Relaxed structures from a DFT study of these cases:
- Hf on In's site with added H near the interface of amorphous HfO2 on amorphous In3GaZn2O8
- Hf on In's site near the interface of amorphous HfO2 on amorphous In3GaZn2O8

They can include metastable forms and reference structures, such as a clean host or a free molecule. Learned potentials proposed many of the starting structures, and made any amorphous part.

A periodic cell (Ga10Hf41In29O160Zn20, charge +1), relaxed in r2SCAN:
260
Lattice="11 0 0 0 11 0 0 0 26.6804" pbc="T T T"
O 7.919 0.953 0.001
O 4.348 5.725 0.333
In 1.731 9.248 0.274
O 5.056 0.008 0.539
Ga 0.855 4.071 0.748
O 3.478 8.251 0.747
O 10.532 5.389 0.923
In 9.644 1.822 0.951
Zn 5.054 1.884 1.063
O 0.413 7.779 1.139
O 6.994 5.301 1.442
Zn 6.922 7.404 1.436
O 7.445 9.624 1.48
O 8.872 7.332 1.616
In 9.649 9.379 1.809
O 0.586 2.606 1.922
In 1.885 0.939 2.02
O 1.947 5.022 2.022
In 4.862 9.498 1.972
O 0.739 10.187 1.951
In 3.67 6.488 2.113
Zn 7.233 0.419 2.194
In 8.885 5.256 2.326
O 3.563 2.168 2.407
Ga 0.744 6.446 2.41
O 9.255 0.394 2.49
O 6.394 2.26 2.525
Zn 5.922 4.113 2.47
O 9.135 3.192 2.756
O 5.392 7.601 2.784
O 3.154 10.407 3.003
Zn 3.022 3.783 3.331
O 2.135 7.303 3.327
O 4.594 5.011 3.501
O 5.834 10.703 3.528
O 10.533 5.877 3.679
Zn 4.325 0.895 3.782
In 1.6 9.215 3.785
Zn 7.755 2.387 3.943
O 10.32 9.078 3.928
In 10.982 3.424 3.956
O 7.909 5.628 4.228
O 0.709 1.306 4.252
In 9.997 0.125 4.526
In 5.794 6.571 4.661
In 9.27 7.364 4.676
O 1.86 3.854 4.876
O 7.309 8.077 4.926
O 8.06 0.681 4.961
In 6.685 9.947 5.303
O 3.565 1.423 5.426
O 7.067 3.077 5.65
O 9.801 3.661 5.643
Ga 8.094 4.639 5.825
O 3.904 6.88 5.808
O 1.915 9.109 5.874
In 1.59 1.407 6.181
In 2.63 5.247 6.236
O 6.322 5.462 6.341
O 4.784 9.733 6.343
O 10.768 0.087 6.537
O 9.92 7.972 6.56
Ga 3.473 8.446 6.639
Ga 4.285 0.459 6.824
Zn 5.494 3.579 6.811
In 7.651 1.44 6.954
Zn 0.338 9.207 6.985
O 7.48 10.369 7.202
O 5.588 1.587 7.413
O 8.812 5.362 7.419
O 3.819 4.171 7.504
O 1.008 5.55 7.47
In 10.531 4.005 7.663
O 2.729 0.39 7.779
O 0.867 2.348 7.936
Ga 9.13 7.102 7.924
O 9.091 2.336 8.091
Zn 6.458 6.039 8.134
O 3.22 8.16 8.536
In 10.37 0.616 8.559
O 7.537 7.587 8.743
O 6.379 4.069 8.789
O 0.57 9.711 8.917
Zn 1.276 6.482 9.102
In 7.017 9.71 9.078
O 10.379 7.074 9.314
Zn 5.433 1.342 9.414
Zn 2.079 2.133 9.423
In 2.684 10.07 9.417
In 4.402 4.405 9.54
O 4.939 10.433 9.589
O 7.295 1.202 9.721
O 5.284 6.455 9.697
O 9.06 10.075 9.683
In 8.039 3.347 9.774
O 10.031 4.289 9.803
O 3.987 2.433 9.912
O 2.755 5.584 10.177
Ga 10.408 8.836 10.221
O 10.439 1.238 10.518
Hf 3.658 7.422 10.472
O 2.283 0.562 10.743
O 1.564 7.694 10.747
Ga 9.735 5.925 10.816
In 6.948 7.082 11.048
O 6.59 9.107 11.107
O 1.627 3.041 11.18
O 7.945 5.282 11.169
In 8.547 0.593 11.269
O 9.109 7.693 11.317
O 3.534 9.146 11.515
Ga 5.124 10.159 11.584
In 10.609 3.061 11.683
O 8.5 2.718 11.792
Zn 0.752 0.366 11.859
In 3.566 1.953 11.976
O 10.888 9.596 11.952
O 4.034 4.073 12.101
In 2.041 4.847 12.101
O 5.442 0.917 12.226
O 10.856 5.283 12.167
O 5.096 6.849 12.347
In 1.358 8.288 12.788
Zn 8.065 4.256 12.928
O 8.081 10.651 13.022
In 9.102 8.772 13.115
O 10.775 1.447 13.155
Ga 4.944 5.193 13.202
O 2.211 6.45 13.464
O 2.58 0.984 13.556
O 5.171 9.86 13.624
O 6.379 4.222 13.746
O 1.152 3.868 13.912
O 7.608 7.577 13.907
O 10.651 7.571 13.913
Zn 5.757 8.02 13.908
Hf 6.338 0.423 14.224
O 9.256 4.62 14.391
Hf 0.058 5.641 14.395
Zn 3.359 10.371 14.359
Zn 9.759 0.69 14.723
Hf 1.151 2.01 14.705
O 2.252 8.765 14.664
O 5.199 1.955 15.044
O 4.31 5.34 14.959
O 8.044 0.413 15.393
Hf 3.092 6.973 15.4
O 0.463 10.922 15.371
Zn 8.256 6.721 15.495
O 4.871 7.986 15.639
O 10.4 2.403 15.682
Hf 5.814 3.925 15.722
O 1.5 5.823 15.951
O 5.788 10.768 16.137
O 2.446 2.413 16.21
O 9.998 5.992 16.244
O 7.485 2.818 16.324
O 3.078 10.759 16.294
Hf 9.252 3.898 16.406
O 6.952 5.461 16.355
Hf 1.346 9.743 16.688
Hf 4.321 1.249 16.823
O 7.636 7.969 16.987
Hf 5.79 8.94 17.172
Hf 7.779 0.948 17.321
O 4.676 3.424 17.306
O 2.481 7.852 17.294
O 10.786 8.31 17.38
O 0.091 4.112 17.605
Hf 0.608 6.435 17.698
O 9.47 10.704 17.652
Hf 1.975 3.336 17.906
O 8.604 4.654 18.201
O 5.927 1.291 18.289
O 9.196 2.082 18.28
Hf 7.064 6.029 18.327
Hf 9.016 8.826 18.315
O 5.292 7.392 18.397
O 4.479 9.9 18.515
O 7.204 10.042 18.491
O 1.271 10.681 18.476
O 3.345 1.913 18.66
O 2.162 5.175 18.744
O 0.867 2.141 19.122
Hf 10.458 0.568 19.244
O 5.965 4.833 19.335
Hf 5.228 3.015 19.425
Hf 10.017 3.681 19.441
Hf 3.591 8.152 19.366
O 10.653 5.872 19.518
O 8.327 7.203 19.469
O 1.466 7.714 19.736
O 9.995 9.492 19.988
Hf 5.886 10.699 20.023
Hf 2.488 0.68 20.074
O 6.807 2.439 20.497
O 4.502 1.033 20.712
O 9.804 1.946 20.726
O 8.686 4.516 20.735
Hf 1.51 5.777 20.657
O 3.613 6.586 20.658
O 2.704 9.709 20.724
O 5.072 9.036 20.901
O 0.626 0.187 21.007
O 0.467 3.993 21.046
O 4.281 3.689 21.132
Hf 9.275 6.36 21.139
Hf 0.69 9.077 21.188
O 7.318 10.652 21.378
O 2.292 1.924 21.709
O 0.087 6.983 21.888
Hf 7.479 3.468 21.994
Hf 0.311 2.144 22.084
O 8.012 7.622 22.093
Hf 4.396 5.489 22.206
O 6.409 5.194 22.392
O 2.257 5.634 22.544
Hf 4.144 2.14 22.642
Hf 3.899 9.129 22.584
Hf 8.194 9.535 22.672
O 1.954 8.563 22.819
O 10.209 9.407 22.798
O 4.199 0.023 23.117
O 8.861 5.375 23.095
O 6.184 2.347 23.262
O 8.883 2.611 23.293
O 4.795 7.365 23.278
O 4.032 4.047 23.616
O 0.604 0.666 23.734
O 0.435 3.242 23.821
Hf 7.263 6.581 23.807
Hf 1.353 6.867 23.832
O 7.274 8.642 24.277
O 8.608 10.919 24.278
Hf 9.728 4.197 24.545
O 3.213 1.826 24.558
Hf 7.51 1.71 24.701
Hf 10.509 10.241 24.694
O 6.132 0.179 24.947
O 10.933 5.903 24.91
O 3.736 9.192 24.87
O 5.759 5.787 25.003
O 2.805 6.298 25.062
O 0.59 8.496 25.25
Hf 4.126 0.111 25.266
Hf 1.181 1.884 25.275
O 8.061 3.502 25.523
O 8.403 6.267 25.515
Hf 3.874 4.303 25.587
Hf 4.487 7.375 25.593
Hf 7.294 9.871 26.079
O 10.849 0.553 26.215
O 10.615 3.119 26.206
O 9.301 9.136 26.228
O 5.318 3.13 26.325
O 2.186 3.502 26.288
Zn 6.773 4.695 26.311
Hf 10.042 7.105 26.357
O 2.389 0.306 26.526
O 6.038 8.286 26.574

A periodic cell (Ga10Hf41In29O160Zn20, net moment 1 μB), relaxed in r2SCAN:
260
Lattice="11 0 0 0 11 0 0 0 26.6804" pbc="T T T"
O 4.343 5.74 0.325
In 1.726 9.249 0.272
O 5.068 0.009 0.503
Ga 0.83 4.086 0.745
O 3.483 8.261 0.716
O 10.494 5.388 0.898
In 9.62 1.839 0.955
Zn 5.065 1.877 1.084
O 0.418 7.768 1.115
O 7 5.304 1.424
Zn 6.903 7.393 1.421
O 7.41 9.663 1.471
O 8.853 7.345 1.559
In 9.608 9.388 1.799
O 0.571 2.609 1.901
O 0.694 10.203 1.898
In 1.865 0.953 1.999
O 1.938 5.054 1.978
In 4.859 9.513 1.96
In 3.662 6.507 2.114
Zn 7.223 0.421 2.291
In 8.879 5.272 2.342
O 3.563 2.16 2.408
Ga 0.736 6.457 2.414
O 9.231 0.405 2.474
O 6.423 2.276 2.5
Zn 5.927 4.123 2.465
O 9.134 3.205 2.755
O 5.391 7.614 2.752
O 3.123 10.41 2.934
Zn 3.022 3.799 3.288
O 2.119 7.342 3.301
O 4.595 5.023 3.472
O 5.778 10.717 3.534
O 10.505 5.919 3.666
In 1.533 9.251 3.721
Zn 4.24 0.871 3.82
O 10.264 9.082 3.895
Zn 7.744 2.454 3.963
In 10.978 3.389 3.981
O 7.881 5.626 4.246
O 0.683 1.278 4.254
In 9.942 0.121 4.519
In 5.778 6.586 4.662
In 9.244 7.38 4.694
O 1.849 3.925 4.788
O 8.006 0.714 4.938
O 7.286 8.102 4.888
In 6.64 9.957 5.307
O 3.495 1.347 5.482
O 9.783 3.679 5.649
O 7.037 3.123 5.675
O 3.847 6.915 5.669
O 1.856 9.294 5.783
Ga 8.086 4.67 5.871
In 1.537 1.188 6.217
In 2.589 5.283 6.177
O 6.316 5.537 6.391
O 4.759 9.715 6.361
O 10.677 0.035 6.534
Ga 3.371 8.468 6.521
O 9.9 7.938 6.592
Zn 5.476 3.625 6.827
Ga 4.259 0.426 6.892
In 7.625 1.457 6.945
Zn 0.33 9.173 6.997
O 7.468 10.379 7.19
O 5.556 1.609 7.404
O 3.797 4.237 7.47
O 8.812 5.301 7.498
O 0.996 5.544 7.451
In 10.58 3.975 7.664
O 2.738 0.31 7.912
O 0.849 2.252 7.939
Ga 9.161 7.032 7.966
O 9.072 2.353 8.087
Zn 6.316 6.094 8.202
O 2.875 8.076 8.27
In 10.308 0.6 8.547
O 6.287 4.157 8.847
O 7.535 7.535 8.783
Zn 1.486 6.718 8.931
O 0.5 9.723 8.922
In 6.996 9.649 9.038
O 10.459 7.063 9.331
Zn 5.413 1.337 9.389
Zn 2.138 1.89 9.354
In 4.266 4.439 9.51
In 2.679 9.787 9.502
O 5.024 10.403 9.587
O 7.27 1.296 9.711
In 7.998 3.395 9.746
O 8.996 10.071 9.676
O 10.041 4.254 9.82
O 3.97 2.429 9.905
O 5.158 6.55 9.882
O 2.63 5.587 10.21
Ga 10.363 8.847 10.201
O 10.4 1.171 10.523
O 2.344 0.398 10.768
Ga 9.79 5.904 10.795
O 1.684 7.913 10.769
In 6.981 7.085 11.014
In 8.465 0.583 11.24
O 1.627 2.896 11.197
O 7.977 5.278 11.182
Hf 3.66 7.158 11.175
O 6.76 9.144 11.189
O 9.142 7.661 11.318
O 3.763 9.091 11.533
In 10.579 3 11.59
Ga 5.257 10.167 11.553
Zn 0.749 0.353 11.807
O 8.485 2.705 11.786
In 3.576 1.893 11.943
O 10.82 9.61 11.969
O 4.032 4.063 12.115
In 1.996 4.718 12.101
O 5.49 0.915 12.249
O 10.872 5.258 12.191
O 5.322 6.776 12.536
In 1.284 8.303 12.801
Zn 8.009 4.215 12.909
O 10.831 1.455 13.144
O 2.687 6.58 13.059
In 9.094 8.794 13.083
O 8.139 10.727 13.079
Ga 4.938 5.105 13.294
O 2.634 0.991 13.589
O 5.238 9.872 13.686
O 6.367 4.123 13.824
O 10.674 7.497 13.874
O 1.2 3.911 13.965
O 7.703 7.644 14.027
Zn 5.863 8.057 13.988
Hf 6.365 0.446 14.254
Zn 3.397 10.36 14.336
O 9.176 4.563 14.417
Hf 10.938 5.564 14.38
O 2.268 8.742 14.614
Zn 9.76 0.684 14.654
Hf 1.169 1.998 14.691
O 4.285 5.309 15.03
O 5.188 1.936 15.114
O 8.072 0.443 15.429
Hf 3.147 7.02 15.389
O 0.475 10.909 15.37
Zn 8.261 6.71 15.569
O 10.415 2.397 15.655
O 4.911 7.99 15.681
Hf 5.795 3.905 15.801
O 1.467 5.944 15.783
O 2.443 2.348 16.233
O 9.98 5.948 16.25
O 5.843 10.771 16.191
O 3.109 10.694 16.284
O 7.461 2.815 16.393
Hf 9.251 3.843 16.435
O 6.914 5.472 16.393
Hf 1.352 9.742 16.699
Hf 4.323 1.19 16.863
O 7.655 7.965 17.037
Hf 5.825 8.949 17.218
Hf 7.79 0.931 17.347
O 2.503 7.834 17.261
O 4.604 3.42 17.357
O 10.804 8.288 17.377
O 0.153 4.118 17.568
Hf 0.639 6.404 17.639
O 9.488 10.7 17.673
Hf 2.043 3.32 17.91
O 9.247 2.103 18.24
O 8.633 4.665 18.204
O 5.938 1.287 18.322
Hf 9.052 8.819 18.341
Hf 7.083 6.03 18.357
O 5.318 7.406 18.439
O 4.496 9.924 18.526
O 7.231 10.042 18.53
O 1.288 10.684 18.476
O 3.359 1.868 18.681
O 2.187 5.203 18.694
O 0.898 2.155 19.121
Hf 10.488 0.584 19.241
O 5.979 4.819 19.333
Hf 10.065 3.699 19.43
Hf 3.624 8.171 19.403
Hf 5.235 3.006 19.455
O 10.688 5.889 19.487
O 8.351 7.205 19.49
O 1.513 7.744 19.746
O 10.019 9.497 20.001
Hf 5.904 10.721 20.049
Hf 2.501 0.689 20.115
O 6.833 2.448 20.5
Hf 1.539 5.798 20.634
O 3.64 6.578 20.649
O 4.521 1.055 20.737
O 9.825 1.965 20.702
O 8.714 4.517 20.713
O 2.724 9.73 20.747
O 5.083 9.049 20.91
O 0.633 0.199 21.011
O 0.49 4.014 21.031
O 4.279 3.702 21.136
Hf 9.303 6.357 21.145
Hf 0.708 9.086 21.201
O 7.337 10.669 21.39
O 2.295 1.944 21.726
O 0.112 6.993 21.87
Hf 7.506 3.49 21.993
Hf 0.308 2.162 22.097
O 8.039 7.619 22.088
Hf 4.404 5.504 22.225
O 6.418 5.204 22.378
O 2.264 5.65 22.527
Hf 3.91 9.145 22.611
Hf 4.154 2.163 22.662
Hf 8.219 9.533 22.667
O 1.971 8.571 22.825
O 10.234 9.402 22.796
O 4.19 0.047 23.114
O 8.866 5.368 23.067
O 6.197 2.367 23.24
O 8.918 2.615 23.267
O 4.812 7.372 23.267
O 4.039 4.063 23.623
O 0.602 0.686 23.723
O 0.447 3.269 23.814
Hf 7.266 6.591 23.804
Hf 1.357 6.872 23.832
O 8.626 10.926 24.243
O 7.282 8.653 24.258
Hf 9.729 4.216 24.547
O 3.22 1.851 24.562
Hf 7.532 1.704 24.672
Hf 10.514 10.252 24.699
O 6.137 0.192 24.909
O 10.939 5.912 24.9
O 3.762 9.203 24.851
O 5.764 5.794 24.995
O 2.812 6.306 25.042
O 0.592 8.506 25.237
Hf 4.128 0.128 25.266
Hf 1.175 1.897 25.276
O 8.038 3.517 25.47
O 8.417 6.257 25.476
Hf 3.862 4.31 25.599
Hf 4.495 7.381 25.598
Hf 7.284 9.899 26.078
O 10.845 0.569 26.201
O 10.596 3.122 26.187
O 9.29 9.153 26.209
O 5.296 3.139 26.341
O 2.166 3.517 26.28
Zn 6.758 4.68 26.308
Hf 10.034 7.117 26.355
O 2.383 0.311 26.498
O 6.056 8.286 26.543
O 7.934 0.968 26.625

A periodic cell (Ga10Hf41In29O160Zn20, charge +1), relaxed in r2SCAN:
260
Lattice="11 0 0 0 11 0 0 0 26.6804" pbc="T T T"
O 4.347 5.75 0.331
In 1.721 9.251 0.263
O 5.061 0.024 0.516
Ga 0.836 4.089 0.746
O 3.475 8.268 0.725
O 10.506 5.4 0.917
In 9.628 1.841 0.953
Zn 5.062 1.89 1.081
O 0.404 7.79 1.129
O 7.005 5.312 1.428
Zn 6.903 7.399 1.423
O 7.411 9.664 1.476
O 8.851 7.35 1.583
In 9.606 9.397 1.794
O 0.583 2.614 1.917
O 0.691 10.221 1.9
In 1.883 0.956 1.96
O 1.94 5.062 1.98
In 4.861 9.516 1.953
In 3.655 6.519 2.113
Zn 7.213 0.44 2.245
In 8.88 5.273 2.345
O 3.564 2.166 2.413
Zn 5.916 4.133 2.446
Ga 0.728 6.46 2.41
O 9.225 0.414 2.479
O 6.422 2.291 2.503
O 9.14 3.208 2.765
O 5.385 7.62 2.762
O 3.12 10.416 2.929
Zn 3.019 3.809 3.276
O 2.109 7.346 3.304
O 4.595 5.028 3.47
O 5.777 10.732 3.525
O 10.5 5.933 3.672
In 1.526 9.258 3.697
Zn 4.229 0.869 3.822
O 10.256 9.095 3.897
Zn 7.739 2.45 3.962
In 10.984 3.382 3.981
O 0.666 1.279 4.278
O 7.883 5.631 4.251
In 9.929 0.128 4.516
In 5.775 6.585 4.658
In 9.236 7.385 4.676
O 1.848 3.943 4.774
O 7.999 0.715 4.944
O 7.282 8.108 4.881
In 6.629 9.962 5.289
O 3.479 1.337 5.484
O 9.784 3.671 5.642
O 7.039 3.12 5.678
O 3.834 6.916 5.659
O 1.838 9.315 5.76
Ga 8.085 4.665 5.867
In 1.528 1.137 6.223
In 2.588 5.28 6.177
O 4.745 9.713 6.333
O 6.312 5.539 6.384
O 10.651 0.014 6.533
Ga 3.351 8.475 6.496
O 9.894 7.918 6.577
Zn 5.478 3.62 6.83
Ga 4.252 0.417 6.893
In 7.613 1.448 6.952
Zn 0.317 9.157 6.99
O 7.444 10.37 7.177
O 5.547 1.602 7.396
O 0.991 5.528 7.443
O 3.802 4.244 7.467
O 8.809 5.288 7.49
In 10.577 3.96 7.658
O 2.729 0.284 7.905
O 0.843 2.231 7.927
Ga 9.153 7.02 7.956
O 9.071 2.341 8.075
Zn 6.303 6.085 8.198
O 2.844 8.076 8.235
In 10.3 0.589 8.547
O 6.285 4.141 8.835
O 7.529 7.526 8.767
Zn 1.476 6.706 8.925
O 0.486 9.713 8.908
In 6.988 9.636 9.028
O 10.45 7.054 9.317
Zn 5.41 1.326 9.39
Zn 2.122 1.878 9.354
In 4.264 4.425 9.516
In 2.665 9.766 9.501
O 5.022 10.393 9.566
O 7.27 1.29 9.691
In 7.997 3.39 9.74
O 8.986 10.064 9.66
O 10.036 4.242 9.807
O 3.96 2.414 9.889
O 5.155 6.532 9.871
O 2.624 5.578 10.192
Ga 10.351 8.838 10.192
O 10.392 1.162 10.518
O 1.679 7.907 10.748
O 2.332 0.385 10.756
Ga 9.783 5.894 10.785
In 6.976 7.075 11.013
In 8.455 0.578 11.233
O 1.62 2.887 11.181
O 7.972 5.268 11.166
Hf 3.656 7.141 11.169
O 6.751 9.132 11.168
O 9.134 7.653 11.306
O 3.759 9.077 11.499
Ga 5.251 10.155 11.547
In 10.573 2.991 11.594
Zn 0.744 0.345 11.809
O 8.478 2.699 11.773
In 3.571 1.883 11.933
O 10.814 9.599 11.953
O 4.034 4.063 12.085
In 1.991 4.707 12.089
O 5.485 0.908 12.225
O 10.866 5.245 12.175
O 5.319 6.771 12.525
In 1.279 8.29 12.786
Zn 8.004 4.206 12.904
O 2.68 6.567 13.034
O 10.822 1.447 13.139
In 9.091 8.786 13.076
O 8.127 10.712 13.062
Ga 4.931 5.097 13.283
O 2.627 0.983 13.573
O 5.23 9.866 13.665
O 6.359 4.114 13.811
O 1.194 3.901 13.947
O 10.669 7.486 13.856
O 7.698 7.634 14.012
Zn 5.858 8.052 13.986
Hf 6.358 0.441 14.25
Zn 3.391 10.354 14.333
O 9.174 4.55 14.405
Hf 10.932 5.555 14.372
O 2.27 8.731 14.589
Zn 9.76 0.681 14.662
Hf 1.167 1.99 14.69
O 4.28 5.307 15.016
O 5.182 1.931 15.102
O 8.066 0.435 15.418
Hf 3.141 7.02 15.387
O 0.475 10.904 15.362
Zn 8.254 6.71 15.565
O 10.415 2.395 15.651
O 4.907 7.988 15.675
Hf 5.791 3.902 15.793
O 1.461 5.936 15.771
O 2.441 2.346 16.227
O 9.973 5.943 16.237
O 5.834 10.764 16.178
O 3.102 10.689 16.277
O 7.458 2.809 16.383
Hf 9.244 3.84 16.432
O 6.911 5.467 16.387
Hf 1.345 9.74 16.704
Hf 4.318 1.187 16.857
O 7.651 7.962 17.032
O 2.49 7.833 17.248
Hf 5.821 8.947 17.215
Hf 7.787 0.929 17.341
O 4.605 3.416 17.349
O 10.797 8.283 17.374
O 0.146 4.118 17.565
Hf 0.631 6.399 17.629
O 9.486 10.699 17.669
Hf 2.037 3.319 17.905
O 9.241 2.103 18.236
O 8.63 4.664 18.202
O 5.935 1.285 18.315
Hf 9.047 8.818 18.34
Hf 7.077 6.027 18.354
O 5.311 7.404 18.434
O 4.492 9.924 18.523
O 7.226 10.042 18.525
O 1.283 10.684 18.475
O 3.355 1.869 18.677
O 2.181 5.202 18.69
O 0.892 2.157 19.12
Hf 10.482 0.585 19.239
O 5.978 4.815 19.333
Hf 5.231 3.003 19.45
Hf 10.059 3.701 19.428
Hf 3.627 8.172 19.409
O 10.686 5.893 19.485
O 8.344 7.204 19.489
O 1.516 7.748 19.749
O 10.017 9.497 19.999
Hf 5.901 10.722 20.045
Hf 2.497 0.692 20.113
O 6.828 2.439 20.498
Hf 1.537 5.801 20.63
O 3.639 6.574 20.648
O 4.516 1.055 20.735
O 9.819 1.969 20.701
O 8.713 4.52 20.718
O 2.72 9.735 20.753
O 5.077 9.048 20.909
O 0.628 0.204 21.01
O 0.487 4.015 21.031
O 4.283 3.7 21.139
Hf 9.3 6.363 21.141
Hf 0.706 9.088 21.2
O 7.331 10.667 21.391
O 2.293 1.945 21.727
O 0.109 6.996 21.87
Hf 7.5 3.485 21.986
Hf 0.306 2.166 22.089
O 8.034 7.624 22.091
Hf 4.403 5.503 22.223
O 6.418 5.204 22.382
O 2.262 5.65 22.528
Hf 3.906 9.148 22.61
Hf 4.152 2.164 22.66
Hf 8.212 9.536 22.671
O 1.967 8.574 22.83
O 10.227 9.409 22.8
O 4.197 0.048 23.119
O 8.87 5.379 23.076
O 6.196 2.368 23.249
O 8.91 2.62 23.272
O 4.805 7.377 23.272
O 4.037 4.064 23.627
O 0.601 0.688 23.724
O 0.442 3.27 23.817
Hf 7.267 6.592 23.801
Hf 1.355 6.871 23.828
O 7.278 8.653 24.267
O 8.619 10.928 24.257
Hf 9.727 4.22 24.545
O 3.217 1.85 24.565
Hf 7.528 1.713 24.678
Hf 10.513 10.258 24.695
O 6.137 0.197 24.924
O 10.938 5.916 24.911
O 3.752 9.209 24.859
O 5.763 5.801 24.998
O 2.808 6.309 25.05
O 0.586 8.509 25.242
Hf 4.129 0.132 25.266
Hf 1.175 1.907 25.268
O 8.048 3.516 25.488
O 8.412 6.264 25.49
Hf 3.863 4.32 25.601
Hf 4.492 7.386 25.593
Hf 7.286 9.898 26.076
O 10.845 0.579 26.203
O 10.603 3.135 26.2
O 9.291 9.157 26.22
O 2.175 3.513 26.292
Zn 6.768 4.695 26.304
O 5.301 3.156 26.351
Hf 10.033 7.12 26.358
O 2.383 0.312 26.506
O 7.929 0.971 26.646
O 6.042 8.3 26.56
